Crystal record: Ba2Ca4TiO8 (I4/mmm)

This crystal was modelled from Sr6TiO8 (Fm-3m; itself a constructed crystal) by replacing 33.3% of the Sr by Ba in an ordered pattern, then replacing Sr by Ca.

The geometry is from r2SCAN (VASP, 520 eV cutoff) under symmetry constraints. Single-point runs followed with the hybrid HSE06 (VASP). Values from PBEsol (VASP) follow a separate relaxation.

Computing times, on virtual CPUs of a shared Intel Xeon server
Method | k-points | One run
r2SCAN (VASP) | 4×4×4 | 4.7 min on 2 CPUs
PBEsol (VASP) | 4×4×4 | 5 min on 1 CPU
HSE06 (VASP) | 3×3×3 | 11 min on 16 CPUs
HSE06+BSE (VASP) | 4×4×4 | 31 min on 16 CPUs
One run is the wall time to compute the 15-atom cell from scratch, at fixed geometry with those k-points, plus any analysis of its bands, orbitals and charges, which differs between methods. The time of a method with +BSE in its name includes its semilocal bands and screening, but not the run whose gap it borrows.

A machine-learned potential finds that this structure, once disturbed, distorts and gains at least 48 meV per atom. Optical values are for the mean permittivity over polarisations, from direct transitions, broadened by 0.1 eV or more, and lack excitons, local fields and phonons. They have a k-mesh of their own (6×6×6), which can leave them a few per cent off. For HSE06 they come from the transitions of r2SCAN, all moved by the difference between the direct gaps, which can jump by a few tenths of an eV where that gap changes its k-point or its bands. The onset of absorption is not the band gap. In tests on known crystals, it was typically 23% too low in PBEsol and 8% too low in r2SCAN, but 9% too high with the hybrid HSE06. In tests on transparent crystals, the index at 589 nm was typically 11% too high in PBEsol and 6% too high in r2SCAN, and 3 or 4% off with the hybrid HSE06.

The crystal is tetragonal (I4/mmm). Its primitive cell in POSCAR format:
Ba2Ca4TiO8
1.0
0 4.9457 4.9457
5.0503 0 4.9457
5.0503 4.9457 0
O Ti Ba Ca
8 1 2 4
Direct
0.25 0.25 0.25
0.75 0.75 0.75
0.7862 0.2138 0.2138
0.2138 0.7862 0.7862
0.1997 0.8003 0.1997
0.8003 0.1997 0.8003
0.1997 0.1997 0.8003
0.8003 0.8003 0.1997
0 0 0
0.5 0 0
0 0.5 0.5
0.5 0 0.5
0 0.5 0
0.5 0.5 0
0 0 0.5

At 0 K, the machine-learned potential MACE-MPA-0 finds it unstable, with imaginary vibration at the zone centre (down to 169i cm⁻¹).

Property | r2SCAN | HSE06 | PBEsol
Band gap (eV) | 3.07 | 4.22 | 2.53
Formation energy (eV/atom) | −3.041 | n/a | −2.876
Volume per atom (Å³) | 16.47 | n/a | 16.11
Onset of strong absorption (10 per μm), in eV | 3.90 | 4.98 | 3.50
Reflectance at 589 nm (%) | 11.8 | 9.9 | 14.1
Refractive index at 589 nm | 2.05 | 1.92 | 2.20

In r2SCAN the gap is direct; the valence edge is mainly O p; the conduction edge is mainly Ti d and Ca d. Excitons were added by the Bethe-Salpeter equation (HSE06+BSE, in VASP), on r2SCAN bands moved rigidly to the gap of HSE06. In tests, such excitons' binding energies lay 10 to 90% above those of published calculations. The ions are held still. In a polar crystal their screening weakens the real binding, at times severalfold if it is well under 1 eV. The equation's k-mesh and limited bands can put its refractive index 5% off, or 10% near the absorption edge. HSE06's gap is often 1 to 3 eV too narrow in a wide-gap crystal, and about 1 eV in a thin film, which puts the excitons too low by as much, and an index up to 15% too high. In HSE06+BSE, the lowest direct exciton's binding energy is 1.10 eV and the mean refractive index at 589 nm is 2.01. The binding energy counts from the smallest direct gap, and that exciton is dark or weak.